Relaxed structures: amorphous Ti56W24Al20

A learned potential made each cell by melting and quenching, and DFT then relaxed it at 0 K.

A cell of the glass, with its volume free (20 Al, 56 Ti and 24 W atoms), relaxed in r2SCAN:
100
Lattice="11.8379 0 0 0 11.8379 0 0 0 11.8379" pbc="T T T"
W 10.857 8.147 0.246
W 11.125 0.589 0.268
W 3.258 4.171 0.3
Ti 1.351 9.534 0.309
Al 8.045 2.818 0.382
Ti 9.131 5.379 0.608
W 1.035 2.746 0.813
Ti 6.455 5.549 0.817
W 8.185 7.947 0.786
Ti 2.009 0.033 1.133
Al 3.962 6.642 1.133
Ti 11.817 5.272 1.253
Ti 6.499 10.447 1.421
Ti 5.723 1.562 1.588
W 3.805 9.226 1.694
Ti 8.776 0.601 1.771
Ti 10.284 2.845 1.848
W 11.12 10.246 1.824
Ti 1.158 7.782 2.344
W 2.948 2.281 2.435
Al 4.94 4.176 2.459
W 5.961 7.766 2.516
Al 10.229 7.221 2.622
Ti 2.351 5.237 2.707
Ti 0.074 0.832 2.927
W 7.531 3.193 3.032
Ti 8.437 9.282 3.04
Ti 7.699 6.091 3.12
Ti 4.252 11.453 3.135
Al 9.997 4.81 3.516
Ti 1.677 10.222 3.494
W 0.428 3.343 3.624
Ti 7.117 0.199 3.943
Ti 3.554 8.013 4.012
Al 9.859 11.376 4.006
W 4.957 2.107 4.118
W 5.829 9.606 4.316
Ti 0.452 6.074 4.428
Al 11.14 8.99 4.391
W 9.452 2.199 4.488
Al 2.336 0.954 4.737
Ti 2.685 3.677 4.783
Ti 5.477 5.003 5.042
W 6.856 7.418 5.332
Al 8.2 4.617 5.387
Ti 9.573 7.019 5.431
Al 2.767 6.095 5.73
W 8.677 9.557 5.652
W 0.243 11.237 5.671
W 3.13 10.346 5.802
W 11.682 1.933 5.94
Ti 6.956 2.338 5.865
Ti 5.051 0.239 6
Ti 10.95 4.371 5.987
Ti 1.521 8.477 6.022
Ti 8.95 0.247 6.403
Ti 4.594 7.885 6.494
Ti 4.155 2.715 6.671
Ti 6.297 10.095 7.071
Ti 1.692 3.874 7.222
Ti 10.707 9.084 7.353
Ti 2.084 0.923 7.495
Ti 9.095 2.726 7.549
Al 0.259 6.349 7.526
Ti 6.895 5.552 7.56
Al 4.256 5.187 7.68
Ti 7.927 8.175 7.743
Al 1.146 10.285 7.946
Al 9.555 5.778 7.989
Ti 11.201 0.504 8.156
Al 7.103 0.692 8.244
W 3.704 9.802 8.269
Al 2.745 7.158 8.385
Ti 6.033 3.11 8.518
Ti 11.344 3.662 8.611
W 8.882 10.58 8.651
Ti 5.476 7.842 8.943
Ti 4.539 0.544 8.994
Ti 3.441 3.124 9.367
Ti 0.636 8.205 9.64
Ti 8.358 4.056 9.889
Ti 9.431 8.304 9.939
Ti 1.585 4.956 10.033
Ti 6.699 10.087 9.976
Ti 0.994 1.833 10.133
Ti 2.243 11.327 10.136
Ti 9.333 1.16 10.172
Ti 4.595 5.741 10.328
Al 7.38 6.538 10.321
Ti 11.246 10.473 10.328
Al 10.96 5.966 10.446
Ti 3.337 8.448 10.648
Ti 6.548 0.769 10.967
Ti 5.674 3.434 11.148
W 10.727 3.395 11.143
W 4.403 10.807 11.542
Al 3.629 1.552 11.566
Al 5.72 8.185 11.713
Ti 8.952 10.467 11.724
W 1.63 6.792 11.791

A cell of the glass, with its volume free (20 Al, 56 Ti and 24 W atoms), relaxed in r2SCAN:
100
Lattice="11.834 0 0 0 11.834 0 0 0 11.834" pbc="T T T"
Ti 6.826 10.972 0.093
Ti 5.261 5.259 0.341
Ti 4.03 0.202 0.436
W 11.384 0.713 0.588
Ti 1.744 10.352 0.66
Al 9.433 10.73 0.747
Ti 0.533 7.694 0.923
Ti 6.653 2.004 1.047
Al 7.916 6.637 0.996
Al 2.608 4.049 1.234
Ti 3.158 6.821 1.372
Al 0.142 3.448 1.493
Ti 4.411 9.389 1.505
Ti 10.535 5.646 1.709
Ti 10.011 8.311 1.732
W 1.893 1.313 1.789
Ti 9.271 3.025 2.036
Ti 7.519 9.392 2.283
Ti 6.889 4.497 2.524
W 8.702 0.304 2.623
W 5.852 7.094 2.622
Ti 11.597 10.682 2.649
W 5.968 11.695 2.589
W 4.304 2.022 2.791
W 3.289 11.027 2.963
Al 4.236 4.888 3.06
W 1.403 5.851 3.147
Ti 1.632 8.736 3.14
Al 11.411 1.543 3.181
Ti 8.721 6.572 3.599
Ti 1.811 3.234 3.815
Ti 6.879 2.004 3.894
W 3.832 7.55 4.019
Al 5.399 9.698 4.036
W 10.827 4.233 4.088
W 11.271 7.352 4.059
Al 9.529 9.374 4.257
Ti 1.744 0.402 4.563
Ti 9.359 1.886 4.74
Al 8.168 4.214 4.945
W 6.07 5.817 5.027
W 7.214 8.14 5.036
Ti 7.632 11.308 5.013
Ti 4.884 0.501 5.22
W 10.654 11.658 5.187
Ti 5.061 3.391 5.287
Al 3.015 5.221 5.353
W 0.315 9.757 5.388
Al 1.734 7.476 5.559
Ti 3.128 9.897 5.554
W 0.112 2.261 5.76
Ti 0.369 5.106 6.084
Ti 9.293 6.342 6.25
W 7.523 2.132 6.537
Ti 2.694 2.485 6.523
Ti 5.761 9.603 6.65
Ti 4.397 7.156 6.692
Al 9.962 3.64 6.934
Ti 8.741 9.533 6.92
Al 11.402 7.741 7.062
Ti 1.135 0.301 7.341
Ti 9.789 0.838 7.369
Ti 6.695 4.61 7.37
Al 7.106 7.278 7.599
Al 5.239 2.097 7.722
W 4.042 4.528 7.714
Al 1.669 9.368 7.711
Ti 3.914 11.406 7.83
Al 6.984 11.704 7.764
Ti 11.055 10.314 8.111
Ti 2.018 6.33 8.218
Ti 0.651 3.126 8.499
W 4.024 8.827 8.615
W 11.393 5.641 8.742
Ti 8.89 5.099 8.913
W 9.436 8.03 8.961
Ti 8.316 2.27 9.226
Ti 3.259 1.575 9.433
Ti 6.66 9.327 9.353
Ti 4.741 6.395 9.483
Al 11.137 0.875 9.733
Ti 0.395 8.063 9.748
Ti 5.85 3.818 9.829
Ti 8.847 11.138 9.793
Ti 1.65 11.119 9.904
Ti 2.907 4.28 10.108
Ti 6.016 0.977 10.167
Ti 7.238 6.456 10.213
Ti 4.358 10.449 10.475
Ti 10.706 3.464 10.838
Al 2.842 8.116 10.911
Ti 10.212 6.517 11.049
Ti 11.141 9.911 10.977
W 1.398 2.15 11.141
Ti 0.942 5.499 11.329
W 8.41 8.798 11.271
Ti 8.083 4.083 11.544
W 8.965 1.394 11.704
Ti 5.703 8.157 11.653
Al 4.294 2.678 11.784

A cell of the glass, with its volume free (20 Al, 56 Ti and 24 W atoms), relaxed in r2SCAN:
100
Lattice="11.8432 0 0 0 11.8432 0 0 0 11.8432" pbc="T T T"
Ti 1.863 6.133 0.196
Ti 0.839 9.31 0.238
Ti 3.815 10.346 0.435
Ti 6.483 10.865 0.469
Ti 11.329 4.288 0.577
Ti 8.19 3.46 0.748
Ti 3.648 1.452 0.793
Ti 3.264 4.015 0.849
Ti 4.748 7.246 0.838
W 11.584 6.938 1.064
Ti 9.147 10.551 1.221
Al 11.59 11.757 1.39
Al 1.06 2.264 1.56
Ti 9.377 7.812 1.554
W 7.014 5.904 1.679
W 10.069 2.113 1.997
W 7.544 1.239 2.157
Ti 5.463 3.267 2.215
Ti 2.308 11.155 2.234
Al 2.159 7.893 2.255
Al 6.822 8.649 2.284
Al 4.968 0.308 2.731
Ti 9.877 5.064 2.732
W 3.664 5.554 2.723
W 11.574 9.633 2.721
Ti 1.065 5.104 2.805
Ti 4.423 9.452 3.317
Ti 2.944 2.146 3.479
Al 9.867 11.769 3.611
Ti 7.424 4.143 3.741
Ti 7.169 11.029 3.693
Al 9.121 9.22 3.774
W 8.227 6.763 3.853
W 11.543 2.986 4.014
Ti 5.366 6.83 3.996
Ti 11.288 7.293 4.045
Al 0.654 0.258 4.189
W 1.658 9.435 4.366
W 6.234 1.909 4.633
Ti 9.021 2.264 4.659
Ti 2.515 6.828 4.847
W 3.232 11.467 4.834
Ti 2.474 4.249 5.068
W 6.772 8.7 5.168
Ti 5.079 4.34 5.42
Ti 11.071 10.009 5.365
Ti 9.514 5.167 5.537
W 0.175 4.963 5.63
W 3.889 9.078 5.837
Ti 5.76 11.438 5.946
Al 3.854 1.864 5.977
Al 9.35 7.932 6.099
Ti 1.141 2 6.164
Ti 7.077 6.33 6.445
Ti 10.582 0.516 6.475
Ti 8.36 10.45 6.47
Al 7.398 3.645 6.606
Al 0.739 8.244 6.619
W 4.418 6.533 6.822
Al 7.845 1.217 6.864
Ti 1.367 10.953 6.935
Ti 10.047 3.145 7.342
Ti 3.302 3.918 7.704
Al 1.724 6.138 7.651
Ti 5.952 9.169 7.665
Ti 10.729 6.418 7.818
W 4.103 11.182 7.766
W 5.412 1.976 7.985
W 0.678 3.711 8.054
Ti 10.598 9.753 8.112
Ti 3.202 8.511 8.247
Ti 5.687 4.756 8.407
Al 2.605 1.46 8.585
Ti 8.091 7.833 8.611
W 9.427 0.571 8.928
Ti 0.034 1.067 8.868
Ti 8.459 5.224 8.888
Ti 6.815 11.672 8.891
W 7.532 2.737 9.318
Al 5.41 7.132 9.495
W 0.775 8.171 9.481
W 2.279 10.5 9.618
Ti 3.211 5.566 9.813
Ti 0.042 5.578 10.004
Ti 10.035 3.451 10.092
W 5.265 9.668 10.131
Ti 8.382 10.024 10.232
Al 4.403 0.329 10.252
Ti 4.264 3.111 10.252
Ti 10.248 8.066 10.485
Ti 1.442 3.247 10.635
Al 11.008 10.845 10.576
Al 3.102 8.189 10.826
Ti 6.276 4.953 11.164
Ti 1.654 0.41 11.262
Ti 8.589 0.841 11.399
W 11.101 1.602 11.404
Ti 7.217 7.9 11.439
Ti 6.156 1.905 11.597
Al 9.153 5.796 11.598

A cell of the glass, with its volume free (20 Al, 56 Ti and 24 W atoms), relaxed in r2SCAN:
100
Lattice="11.8377 0 0 0 11.8377 0 0 0 11.8377" pbc="T T T"
Ti 11.281 5.676 0.301
Ti 2.308 10.965 0.391
Ti 1.067 8.131 0.65
Al 8.655 4.292 0.721
W 5.964 5.594 0.716
Ti 8.483 6.951 0.663
Ti 0.037 0.724 0.956
Al 9.21 1.746 1.024
W 4.004 3.65 1.117
Ti 4.752 0.976 1.181
Ti 2.956 6.051 1.226
Ti 5.146 10.307 1.341
Al 9.757 11.01 1.356
Al 2.171 1.945 1.54
W 10.404 8.303 1.737
Ti 6.658 2.793 1.759
Al 7.74 9.362 1.789
Ti 11.534 3.322 1.939
Ti 5.575 7.6 2.449
Al 3.017 8.893 2.359
Ti 7.487 0.134 2.605
Al 10.035 5.671 2.738
Ti 0.177 10.187 2.712
Al 0.663 6.614 2.907
W 7.379 5.333 2.973
Ti 2.577 11.519 2.985
Ti 10.33 0.811 3.434
Ti 8.847 3.184 3.442
Al 2.138 4.254 3.364
Ti 4.936 4.69 3.36
W 8.418 7.596 3.628
W 3.738 2.15 3.748
W 9.418 10.003 3.821
W 0.967 1.651 3.937
W 3.261 6.758 3.893
Ti 5.118 11.729 3.893
W 6.731 9.537 4.265
Ti 6.495 2.083 4.371
Ti 11.407 3.923 4.5
Ti 4.244 9.306 4.809
Ti 10.984 7.83 4.981
Ti 1.725 8.969 5.004
Ti 6.018 6.877 5.1
Ti 9.2 5.717 5.362
Ti 11.332 10.826 5.358
Ti 7.936 11.648 5.404
W 1.275 5.96 5.521
Ti 2.539 11.79 5.618
W 3.89 4.749 5.663
Ti 9.752 2.108 5.797
Al 6.794 4.297 5.787
Ti 2.101 3.081 6.118
Ti 4.77 2.117 6.397
Al 3.384 7.371 6.444
Ti 8.687 8.782 6.369
W 0.325 1.3 6.572
Ti 5.539 11.294 6.933
W 11.595 4.465 7.022
Ti 5.927 8.655 7.248
Ti 7.569 1.684 7.387
Al 9.863 11.807 7.431
Ti 9.021 4.186 7.549
Al 7.548 6.416 7.466
W 3.397 9.833 7.482
Al 0.93 10.67 7.545
Ti 0.857 7.871 7.645
Al 5.002 5.84 7.695
W 10.191 6.78 7.812
Ti 2.223 5.355 8.107
Ti 2.953 0.712 8.193
Ti 10.445 2.325 8.54
W 4.045 3.374 8.552
W 6.606 3.939 8.554
Ti 10.511 9.616 8.739
W 7.733 10.941 8.714
Al 1.297 2.86 8.809
Al 3.734 7.681 9.056
W 8.176 8.269 9.189
Ti 5.591 1.173 9.322
W 11.386 5.007 9.505
Ti 5.589 9.772 9.622
W 1.724 9.398 9.819
Ti 0.746 0.317 9.935
Ti 6.15 6.478 9.934
Ti 8.776 5.54 10.022
Ti 8.218 2.462 10.197
Ti 9.716 0.27 10.413
W 1.609 6.7 10.426
Ti 10.775 7.629 10.427
W 3.838 5.226 10.51
Ti 3.852 11.227 10.569
Ti 3.163 1.96 10.775
Ti 5.943 3.479 11.035
Al 10.962 2.805 11.113
Ti 8.813 9.618 11.149
Ti 1.603 4.035 11.43
Ti 11.552 10.183 11.409
Al 6.987 0.037 11.482
Ti 3.836 8.242 11.653
Al 6.426 8.338 11.696

A cell of the glass, with its volume free (20 Al, 56 Ti and 24 W atoms), relaxed in r2SCAN:
100
Lattice="11.8407 0 0 0 11.8407 0 0 0 11.8407" pbc="T T T"
Ti 8.263 2.706 0.105
Ti 11.356 0.132 0.184
Al 10 9.656 0.226
Al 1.615 6.104 0.345
Ti 3.053 8.43 0.261
Ti 11.806 3.859 0.528
Ti 2.246 10.891 0.55
Ti 8.666 0.073 1.007
Ti 7.408 9.551 1.126
Ti 6.105 1.217 1.185
W 8.954 7.399 1.164
W 0.526 8.742 1.175
Ti 4.251 6.156 1.301
Ti 1.522 1.565 1.542
Ti 3.659 3.409 1.562
W 6.277 3.831 1.804
Ti 8.846 4.7 1.835
Al 10.54 1.942 1.943
Ti 11.237 6.281 1.946
Al 6.723 6.344 2.312
Al 4.806 9.365 2.254
Ti 0.095 11.217 2.647
Ti 3.826 0.161 2.733
Ti 1.255 4.377 2.808
Ti 8.145 2.138 3.015
Ti 2.032 7.031 3.013
Ti 9.377 9.836 2.978
Ti 6.906 11.36 3.159
Ti 2.279 9.673 3.363
W 4.496 4.937 3.63
W 9.175 6.762 3.699
Al 11.616 8.5 3.68
Ti 5.581 2.118 3.776
W 10.385 3.978 3.753
Ti 6.907 8.37 3.901
Al 2.984 2.548 3.993
Ti 0.317 1.874 4.212
W 9.642 0.418 4.274
Ti 7.429 4.477 4.384
Ti 4.062 7.839 4.536
Al 11.768 6.166 4.657
W 5.078 10.504 4.82
W 11.43 10.692 5.181
Ti 2.14 11.745 5.203
Ti 2.443 5.266 5.302
Al 7.923 10.209 5.414
Ti 7.308 1.149 5.784
W 1.6 7.99 5.771
Ti 9.458 2.604 5.879
W 9.696 5.36 6.025
Ti 10.153 8.234 6.016
W 4.75 3.457 6.111
Al 0.041 3.926 6.101
Ti 5.146 5.931 6.114
Al 7.666 6.853 6.078
Ti 4.462 0.881 6.339
W 2.105 2.473 6.409
W 5.823 8.604 6.564
Ti 11.607 1.042 6.713
Ti 7.404 4.215 7.141
W 3.715 10.087 7.055
Ti 9.581 11.087 7.19
Ti 11.825 6.428 7.49
Ti 0.804 9.772 7.527
W 3.41 7.501 7.685
Ti 6.686 11.186 7.703
W 2.048 0.219 7.94
W 8.024 8.847 7.92
Ti 2.341 4.93 8.023
Al 6.082 2.047 8.185
Al 10.079 3.936 8.241
W 8.827 1.462 8.494
W 9.119 6.42 8.472
Ti 4.978 4.47 8.571
Ti 0.691 2.781 8.669
Ti 6.447 6.625 8.674
W 3.438 2.36 8.807
Al 10.479 8.758 8.838
Al 11.15 0.061 9.198
Ti 5.565 9.14 9.335
Ti 4.41 0.007 9.37
W 7.763 3.645 9.605
Ti 1.519 7.545 9.613
W 2.978 9.721 9.64
Al 0.148 5.083 9.901
Ti 8.638 10.752 9.929
Ti 4.03 6.537 10.258
Ti 1.543 0.785 10.44
Al 6.934 0.916 10.415
Ti 10.577 2.41 10.51
Ti 8.237 7.924 10.545
Al 0.485 9.908 10.524
Ti 2.441 3.789 10.779
Ti 5.37 3.233 10.918
Al 9.538 5.141 11.013
Ti 11.028 7.326 11.1
Ti 6.844 5.522 11.464
Al 3.739 1.283 11.745
Ti 5.273 10.677 11.698
W 5.73 7.924 11.809

A cell of the glass, with its volume free (20 Al, 56 Ti and 24 W atoms), relaxed in r2SCAN:
100
Lattice="11.8264 0 0 0 11.8264 0 0 0 11.8264" pbc="T T T"
Al 7.238 0.428 0.147
Ti 2.655 11.375 0.157
Ti 9.237 7.706 0.284
Ti 11.675 10.393 0.258
W 2.434 2.352 0.396
Ti 6.183 5.316 0.538
Ti 7.067 2.936 0.703
Ti 3.954 6.549 0.654
Ti 4.716 1.596 0.934
Ti 11.543 3.256 0.936
Ti 0.834 7.537 1.127
Al 1.799 4.918 1.16
Al 5.291 10.751 1.204
Ti 9.736 0.831 1.395
Al 6.44 8.003 1.455
Ti 8.186 10.206 1.824
Al 0.694 0.881 1.851
Ti 10.547 5.877 1.985
Ti 3.469 8.694 2.025
Al 4.352 4.114 2.067
Al 9.249 3.471 2.166
Ti 1.264 10.089 2.378
Ti 7.919 5.868 2.621
Ti 10.506 9.046 2.653
Ti 6.465 0.702 3.018
Ti 2.091 2.986 3.051
Ti 3.443 11.513 3.189
W 5.292 6.529 3.334
Ti 6.756 3.544 3.359
Ti 2.793 6.096 3.472
Ti 5.815 9.684 3.564
W 11.284 2.717 3.792
Ti 0.389 5.1 3.775
Ti 0.859 7.923 3.838
W 8.111 8.26 3.792
Ti 10.951 11.811 3.965
Al 8.804 1.699 4.07
W 8.302 10.874 4.2
Ti 4.329 1.919 4.417
Al 10.287 6.877 4.49
W 9.16 4.387 4.636
W 3.495 8.594 4.551
Al 1.552 1.15 4.857
W 1.417 10.293 4.941
Ti 4.279 4.275 5.018
Ti 6.684 5.298 5.382
Al 6.067 7.927 5.483
Ti 10.339 9.496 5.466
Ti 5.23 11.429 5.482
Ti 6.834 2.261 5.812
Ti 1.658 3.777 5.804
Ti 1.596 6.614 5.999
Ti 10.206 2.411 6.387
Ti 10.977 5.047 6.418
Ti 8.585 7.128 6.432
W 4.209 6.409 6.486
W 8.816 0.155 6.554
Ti 7.448 9.83 6.689
Al 11.651 11.776 6.672
Ti 4.09 9.162 6.892
Ti 2.626 11.736 7.049
W 3.705 2.186 7.085
Al 8.404 4.501 7.304
Al 10.977 7.587 7.393
Ti 1.09 9.439 7.4
Ti 5.569 3.93 7.815
W 5.474 0.351 7.946
W 6.614 6.75 7.866
Al 0.863 2.209 8.104
W 10.171 10.077 8.079
W 7.939 2.144 8.327
Ti 3.02 4.604 8.304
Al 2.56 7.51 8.468
Ti 0.479 5.6 8.609
Al 10.279 0.888 8.782
Al 5.895 9.316 8.912
W 9.487 6.191 9.215
Ti 8.516 8.574 9.184
W 3.157 10.248 9.154
Ti 7.738 11.491 9.213
W 10.381 3.724 9.293
W 0.696 11.16 9.389
Ti 4.757 6.439 9.566
Ti 3.104 1.42 9.679
Ti 7.283 4.559 9.828
Ti 11.454 8.29 9.973
Ti 5.906 2.135 10.099
Ti 1.352 3.715 10.372
W 5.057 11.445 10.456
W 2.089 6.193 10.65
W 7.008 7.142 10.745
W 8.942 2.109 10.769
Ti 9.794 10.823 10.809
Ti 0.067 1.294 10.939
W 4.158 4.137 11.02
Ti 2.124 8.763 11.005
Al 11.373 5.737 11.169
Al 4.717 8.838 11.219
Ti 7.24 9.7 11.268
Ti 8.988 4.886 11.755
